Relaxed structures: Ibam SiSe2(010) on P21/c SrBiO3(010)

3 cells of SiSe2(010) on 2 of SrBiO3(010), with [100] along [100]; the film is strained by −1.2% and −3.4% in the plane and +3.5% along its normal. The learned potential PET-MAD placed the film on the substrate, for up to three pairs of terminations. DFT then relaxed up to 6 Å on each side of the interface, with the rest of the substrate held and the rest of the film rigid, and the same atoms of each slab alone.

The interface (32 Bi, 96 O, 48 Se, 24 Si and 32 Sr atoms), relaxed in r2SCAN+rVV10:
232
Lattice="5.9366 0 0 -0.0001 16.9575 0 0 0 57.6" pbc="T T F"
O 2.196 4.132 7.297
O 2.196 12.61 7.297
O 2.017 0.178 7.371
O 2.017 8.657 7.371
O 5.594 2.022 7.956
Bi 0.302 4.194 8.044
Sr 3.011 6.359 7.968
O 5.594 10.501 7.956
Bi 0.302 12.673 8.044
Sr 3.01 14.838 7.968
Sr 3.162 2.161 8.343
Sr 3.162 10.64 8.343
Bi 0.252 0.072 8.352
O 0.532 6.455 8.411
Bi 0.252 8.55 8.352
O 0.532 14.934 8.411
O 4.296 8.163 9.199
O 4.296 16.642 9.199
O 4.075 4.813 9.588
O 4.075 13.291 9.588
O 1.095 3.921 10.062
O 1.095 12.4 10.062
O 0.988 0.391 10.233
O 0.988 8.87 10.233
O 3.486 2.247 10.935
Sr 5.824 6.309 10.911
O 3.486 10.726 10.935
Sr 5.824 14.787 10.911
Bi 2.941 4.277 11.213
Bi 2.941 12.756 11.213
Bi 2.954 0.021 11.258
Bi 2.954 8.499 11.258
O 2.315 6.28 11.519
O 2.315 14.759 11.519
Sr 0.01 2.209 11.555
Sr 0.01 10.688 11.555
O 4.687 4.677 12.4
O 4.687 13.155 12.4
O 4.83 7.989 12.534
O 4.83 16.468 12.534
O 1.862 3.75 12.985
O 1.862 12.229 12.985
O 1.718 0.437 13.119
O 1.718 8.916 13.119
O 5.32 2.019 14.035
Sr 3.046 6.366 13.98
O 5.32 10.498 14.035
Sr 3.046 14.845 13.98
Bi 0 0 14.29
Bi 0 4.239 14.29
Bi 0 8.479 14.29
Bi 0 12.718 14.29
O 0.617 6.46 14.545
O 0.617 14.938 14.545
Sr 2.891 2.113 14.6
Sr 2.891 10.592 14.6
O 4.218 8.042 15.46
O 4.218 16.52 15.46
O 4.075 4.729 15.595
O 4.075 13.208 15.595
O 1.107 0.489 16.046
O 1.107 8.968 16.046
O 1.25 3.802 16.18
O 1.25 12.281 16.18
Sr 5.859 6.352 17.04
Sr 5.859 14.831 17.04
O 3.585 2.22 17.095
O 3.585 10.699 17.095
Bi 2.968 0 17.35
Bi 2.968 4.239 17.35
Bi 2.968 8.479 17.35
Bi 2.968 12.718 17.35
O 2.352 6.259 17.606
O 2.352 14.737 17.606
Sr 0.078 2.127 17.66
Sr 0.078 10.605 17.66
O 4.687 4.677 18.521
O 4.687 13.155 18.521
O 4.83 7.989 18.655
O 4.83 16.468 18.655
O 1.862 3.75 19.106
O 1.862 12.229 19.106
O 1.718 0.437 19.24
O 1.718 8.916 19.24
Sr 3.046 6.366 20.101
Sr 3.046 14.845 20.101
O 5.32 2.019 20.155
O 5.32 10.498 20.155
Bi 0 0 20.411
Bi 0 4.239 20.411
Bi 0 8.479 20.411
Bi 0 12.718 20.411
Sr 2.891 2.113 20.721
O 0.617 6.46 20.666
Sr 2.891 10.592 20.721
O 0.617 14.938 20.666
O 4.218 8.042 21.581
O 4.218 16.52 21.581
O 4.075 4.729 21.715
O 4.075 13.208 21.715
O 1.107 0.489 22.166
O 1.107 8.968 22.166
O 1.25 3.802 22.3
O 1.25 12.281 22.3
O 3.585 2.22 23.215
Sr 5.859 6.352 23.161
O 3.585 10.699 23.215
Sr 5.859 14.831 23.161
Bi 2.968 0 23.471
Bi 2.968 4.239 23.471
Bi 2.968 8.479 23.471
Bi 2.968 12.718 23.471
O 2.352 6.259 23.726
O 2.352 14.737 23.726
Sr 0.078 2.127 23.781
Sr 0.078 10.605 23.781
O 4.687 4.677 24.641
O 4.687 13.155 24.641
O 4.83 7.989 24.775
O 4.83 16.468 24.775
O 1.862 3.75 25.227
O 1.862 12.229 25.227
O 1.718 0.437 25.361
O 1.718 8.916 25.361
O 5.275 2.043 26.224
Sr 2.973 6.44 26.212
O 5.263 10.521 26.211
Sr 2.962 14.926 26.238
Bi 5.904 0.043 26.538
Bi 5.914 4.254 26.498
Bi 5.904 8.523 26.541
Bi 5.899 12.725 26.487
O 0.518 6.487 26.827
O 0.498 14.957 26.799
Sr 2.855 2.079 26.851
Sr 2.849 10.556 26.85
O 3.971 4.62 27.526
O 3.984 13.12 27.581
O 4.056 8.173 27.676
O 4.065 16.644 27.702
O 1.102 0.557 28.171
O 1.084 9.068 28.176
O 1.36 3.887 28.572
O 1.297 12.37 28.595
O 3.575 2.21 29.314
O 3.554 10.701 29.301
Sr 0.113 14.864 29.342
Bi 3.233 4.298 29.411
Sr 0.204 6.404 29.39
Bi 3.165 12.786 29.435
O 2.552 14.761 29.642
O 2.643 6.261 29.726
Bi 3.245 8.444 29.674
Bi 3.224 16.93 29.697
Sr 0.073 2.1 29.82
Sr 0.032 10.598 29.844
O 5.006 4.438 30.379
O 5.139 8.353 30.471
O 4.87 12.945 30.507
O 5.117 16.802 30.484
Se 1.038 12.481 32.724
Se 3.117 3.969 32.831
Se 0.605 6.854 32.907
Se 3.405 9.531 32.907
Se 3.555 15.363 32.915
Se 0.717 1.048 32.953
Si 1.856 5.385 34.104
Si 1.988 8.205 34.113
Si 2.187 11.042 34.078
Si 2.287 13.875 34.051
Si 2.156 16.669 34.139
Si 1.917 2.557 34.157
Se 0.585 3.961 35.348
Se 0.781 9.731 35.298
Se 3.518 12.422 35.294
Se 0.903 15.176 35.306
Se 3.295 1.227 35.392
Se 3.198 6.738 35.354
Se 0.344 1.158 37.814
Se 3.733 3.962 37.817
Se 0.344 6.811 37.814
Se 3.733 9.615 37.817
Se 0.344 12.463 37.814
Se 3.733 15.267 37.817
Si 5.007 5.387 39.045
Si 5.007 11.039 39.045
Si 5.007 16.692 39.045
Si 5.008 2.559 39.067
Si 5.008 8.212 39.067
Si 5.008 13.864 39.067
Se 3.737 1.136 40.3
Se 0.342 3.986 40.3
Se 3.737 6.788 40.3
Se 0.342 9.638 40.3
Se 3.737 12.441 40.3
Se 0.342 15.291 40.3
Se 0.765 1.136 42.808
Se 3.312 3.984 42.805
Se 0.765 6.788 42.808
Se 3.313 9.637 42.805
Se 0.765 12.441 42.808
Se 3.312 15.289 42.805
Si 2.039 2.561 44.037
Si 2.039 8.213 44.037
Si 2.039 13.866 44.037
Si 2.039 5.386 44.059
Si 2.039 11.038 44.059
Si 2.039 16.69 44.059
Se 3.31 1.159 45.291
Se 0.769 3.962 45.292
Se 3.31 6.812 45.291
Se 0.769 9.615 45.292
Se 3.31 12.464 45.291
Se 0.769 15.267 45.292
Se 0.349 1.142 47.815
Se 3.736 3.968 47.815
Se 0.349 6.794 47.815
Se 3.736 9.62 47.815
Se 0.349 12.447 47.815
Se 3.736 15.273 47.815
Si 5.01 2.554 49.052
Si 5.01 5.381 49.053
Si 5.01 8.206 49.052
Si 5.01 11.033 49.053
Si 5.01 13.859 49.052
Si 5.01 16.686 49.053
Se 3.746 1.142 50.298
Se 0.338 3.969 50.297
Se 3.746 6.795 50.298
Se 0.338 9.621 50.297
Se 3.746 12.447 50.298
Se 0.338 15.274 50.297

The strained slab of Ibam SiSe2(010) alone (48 Se and 24 Si atoms), relaxed in r2SCAN+rVV10:
72
Lattice="5.9366 0 0 -0.0001 16.9575 0 0 0 30.72" pbc="T T F"
Se 0.773 1.187 6.638
Se 0.774 6.81 6.644
Se 3.273 9.646 6.625
Se 0.761 12.473 6.621
Se 3.267 15.303 6.616
Se 3.305 3.997 6.658
Si 2.038 2.584 7.899
Si 2.038 5.409 7.902
Si 2.024 8.236 7.888
Si 2.018 11.062 7.875
Si 2.015 13.889 7.872
Si 2.02 16.715 7.88
Se 3.311 1.155 9.126
Se 0.761 3.996 9.142
Se 3.312 6.834 9.132
Se 0.74 9.651 9.118
Se 3.299 12.478 9.108
Se 0.735 15.301 9.11
Se 0.334 1.186 11.63
Se 3.723 3.99 11.633
Se 0.333 6.839 11.63
Se 3.723 9.643 11.633
Se 0.333 12.491 11.63
Se 3.723 15.296 11.633
Si 4.997 2.588 12.883
Si 4.997 5.415 12.862
Si 4.997 8.24 12.883
Si 4.997 11.068 12.862
Si 4.997 13.893 12.883
Si 4.997 16.72 12.862
Se 3.726 1.164 14.117
Se 0.331 4.014 14.116
Se 3.726 6.817 14.117
Se 0.331 9.667 14.116
Se 3.726 12.469 14.117
Se 0.331 15.319 14.116
Se 0.754 1.164 16.624
Se 3.302 4.013 16.622
Se 0.754 6.817 16.624
Se 3.302 9.665 16.622
Se 0.754 12.469 16.624
Se 3.302 15.318 16.622
Si 2.028 2.589 17.853
Si 2.029 5.414 17.875
Si 2.028 8.241 17.853
Si 2.029 11.066 17.875
Si 2.028 13.894 17.853
Si 2.029 16.719 17.875
Se 3.299 1.188 19.107
Se 0.758 3.99 19.108
Se 3.299 6.84 19.107
Se 0.758 9.643 19.108
Se 3.299 12.493 19.107
Se 0.758 15.296 19.108
Se 0.338 1.17 21.631
Se 3.725 3.996 21.631
Se 0.338 6.822 21.631
Se 3.725 9.649 21.631
Se 0.338 12.475 21.631
Se 3.725 15.301 21.631
Si 4.999 2.582 22.868
Si 4.999 5.409 22.869
Si 4.999 8.234 22.868
Si 4.999 11.062 22.869
Si 4.999 13.887 22.868
Si 4.999 16.714 22.869
Se 3.735 1.171 24.115
Se 0.327 3.997 24.113
Se 3.735 6.823 24.115
Se 0.327 9.649 24.113
Se 3.735 12.476 24.115
Se 0.327 15.302 24.113

The interface (32 Bi, 96 O, 48 Se, 24 Si and 32 Sr atoms), relaxed in r2SCAN+rVV10:
232
Lattice="5.9366 0 0 -0.0001 16.9575 0 0 0 57.6" pbc="T T F"
O 4.599 4.269 7.135
O 4.599 12.748 7.135
O 1.898 3.98 7.424
O 1.898 12.459 7.424
Sr 3.134 6.045 7.922
Sr 3.134 14.523 7.922
Bi 0.159 0.109 8.369
Bi 0.197 4.249 8.415
Bi 0.158 8.587 8.369
Bi 0.197 12.728 8.415
Sr 3.337 2.408 8.471
Sr 3.337 10.887 8.471
O 0.584 6.333 8.614
O 0.584 14.812 8.614
O 4.066 8.331 8.672
O 4.066 16.81 8.672
O 5.718 2.246 8.943
O 5.718 10.725 8.943
O 4.115 4.814 9.78
O 4.115 13.293 9.78
O 0.832 0.131 10.375
O 1.094 4.112 10.401
O 0.832 8.61 10.375
O 1.094 12.59 10.401
O 3.363 2.263 11.075
Sr 5.892 6.328 11.134
O 3.363 10.742 11.075
Sr 5.891 14.807 11.134
Bi 2.847 0.009 11.401
Bi 2.949 4.298 11.431
Bi 2.847 8.488 11.401
Bi 2.949 12.776 11.431
Sr 5.91 2.176 11.577
Sr 5.91 10.655 11.577
O 2.368 6.308 11.759
O 2.368 14.786 11.759
O 4.687 4.677 12.569
O 4.687 13.155 12.569
O 4.83 7.989 12.704
O 4.83 16.468 12.704
O 1.862 3.75 13.155
O 1.862 12.229 13.155
O 1.718 0.437 13.289
O 1.718 8.916 13.289
Sr 3.046 6.366 14.149
Sr 3.046 14.845 14.149
O 5.32 2.019 14.204
O 5.32 10.498 14.204
Bi 0 0 14.459
Bi 0 4.239 14.459
Bi 0 8.479 14.459
Bi 0 12.718 14.459
O 0.617 6.46 14.715
O 0.617 14.938 14.715
Sr 2.891 2.113 14.769
Sr 2.891 10.592 14.769
O 4.218 8.042 15.63
O 4.218 16.52 15.63
O 4.075 4.729 15.764
O 4.075 13.208 15.764
O 1.107 0.489 16.215
O 1.107 8.968 16.215
O 1.25 3.802 16.349
O 1.25 12.281 16.349
Sr 5.859 6.352 17.21
Sr 5.859 14.831 17.21
O 3.585 2.22 17.264
O 3.585 10.699 17.264
Bi 2.968 0 17.52
Bi 2.968 4.239 17.52
Bi 2.968 8.479 17.52
Bi 2.968 12.718 17.52
Sr 0.078 2.127 17.83
O 2.352 6.259 17.775
Sr 0.078 10.605 17.83
O 2.352 14.737 17.775
O 4.687 4.677 18.69
O 4.687 13.155 18.69
O 4.83 7.989 18.824
O 4.83 16.468 18.824
O 1.862 3.75 19.275
O 1.862 12.229 19.275
O 1.718 0.437 19.41
O 1.718 8.916 19.41
O 5.32 2.019 20.325
Sr 3.046 6.366 20.27
O 5.32 10.498 20.325
Sr 3.046 14.845 20.27
Bi 0 0 20.58
Bi 0 4.239 20.58
Bi 0 8.479 20.58
Bi 0 12.718 20.58
O 0.617 6.46 20.835
O 0.617 14.938 20.835
Sr 2.891 2.113 20.89
Sr 2.891 10.592 20.89
O 4.218 8.042 21.75
O 4.218 16.52 21.75
O 4.075 4.729 21.885
O 4.075 13.208 21.885
O 1.107 0.489 22.336
O 1.107 8.968 22.336
O 1.25 3.802 22.47
O 1.25 12.281 22.47
Sr 5.859 6.352 23.33
Sr 5.859 14.831 23.33
O 3.585 2.22 23.385
O 3.585 10.699 23.385
Bi 2.968 0 23.64
Bi 2.968 4.239 23.64
Bi 2.968 8.479 23.64
Bi 2.968 12.718 23.64
O 2.352 6.259 23.896
O 2.352 14.737 23.896
Sr 0.078 2.127 23.95
Sr 0.078 10.605 23.95
O 4.687 4.677 24.811
O 4.687 13.155 24.811
O 4.83 7.989 24.945
O 4.83 16.468 24.945
O 1.862 3.75 25.396
O 1.862 12.229 25.396
O 1.718 0.437 25.53
O 1.718 8.916 25.53
O 5.297 2.038 26.369
O 5.327 10.517 26.367
Sr 2.957 6.416 26.498
Sr 2.969 14.874 26.483
Bi 5.923 8.508 26.65
Bi 5.915 0.032 26.66
Bi 5.855 4.239 26.665
Bi 5.857 12.691 26.693
O 0.445 6.461 26.882
O 0.476 14.935 26.903
Sr 2.916 2.079 27.005
Sr 2.928 10.551 26.995
O 3.934 4.541 27.811
O 4.161 8.218 27.77
O 3.864 12.914 27.818
O 4.159 16.634 27.865
O 1.124 0.452 28.338
O 1.171 8.953 28.359
O 1.122 4.017 29.118
O 2.529 6.501 29.202
O 1.031 12.409 29.164
O 3.675 2.234 29.397
Sr 0.136 6.513 29.384
Sr 0.182 15.004 29.364
O 3.527 10.461 29.463
O 2.579 14.848 29.551
Bi 3.083 4.321 29.731
Bi 3.038 8.438 29.723
Bi 3.001 12.765 29.75
Bi 3.22 0.022 29.844
Sr 0.104 1.916 29.963
Sr 0.068 10.222 30.143
O 4.762 8.026 30.673
O 5.089 16.726 30.761
O 1.657 8.677 31.185
O 1.793 1.519 31.775
Se 1.316 6.38 32.643
Se 5.37 14.82 32.776
Se 5.056 3.227 33.035
Se 4.695 9.424 33.119
Se 1.678 11.797 33.059
Se 2.067 0.93 33.335
Si 0.087 7.79 33.95
Si 0.227 4.967 34.072
Si 0.553 13.393 34.208
Si 0.55 16.198 34.154
Si 0.256 10.554 34.376
Si 0.424 2.155 34.534
Se 4.707 6.331 35.133
Se 1.46 8.938 35.396
Se 1.912 14.832 35.361
Se 5.212 0.516 35.592
Se 1.525 3.798 35.599
Se 5.159 12.177 35.601
Se 2.089 0.707 37.995
Se 4.636 3.555 37.992
Se 2.089 6.36 37.995
Se 4.636 9.208 37.992
Se 2.089 12.012 37.995
Se 4.636 14.86 37.992
Si 3.363 2.132 39.223
Si 3.363 4.957 39.245
Si 3.363 7.784 39.223
Si 3.363 10.609 39.245
Si 3.363 13.437 39.223
Si 3.363 16.262 39.245
Se 4.633 0.731 40.478
Se 2.092 3.533 40.478
Se 4.633 6.383 40.478
Se 2.092 9.186 40.478
Se 4.633 12.036 40.478
Se 2.092 14.838 40.478
Se 1.668 0.729 42.983
Se 5.057 3.533 42.986
Se 1.668 6.382 42.983
Se 5.057 9.186 42.986
Se 1.668 12.034 42.983
Se 5.057 14.838 42.986
Si 0.395 2.13 44.237
Si 0.395 4.958 44.215
Si 0.395 7.783 44.237
Si 0.394 10.61 44.215
Si 0.395 13.435 44.237
Si 0.394 16.263 44.215
Se 5.061 0.707 45.47
Se 1.665 3.557 45.469
Se 5.061 6.36 45.47
Se 1.665 9.209 45.469
Se 5.061 12.012 45.47
Se 1.665 14.862 45.469
Se 2.091 0.712 47.993
Se 4.641 3.539 47.993
Se 2.091 6.365 47.993
Se 4.641 9.191 47.993
Se 2.091 12.017 47.993
Se 4.641 14.844 47.993
Si 3.365 2.126 49.231
Si 3.365 4.951 49.23
Si 3.365 7.778 49.231
Si 3.365 10.603 49.23
Si 3.365 13.431 49.231
Si 3.365 16.256 49.23
Se 4.63 0.713 50.475
Se 2.101 3.54 50.477
Se 4.63 6.366 50.475
Se 2.101 9.192 50.477
Se 4.63 12.018 50.475
Se 2.101 14.845 50.477
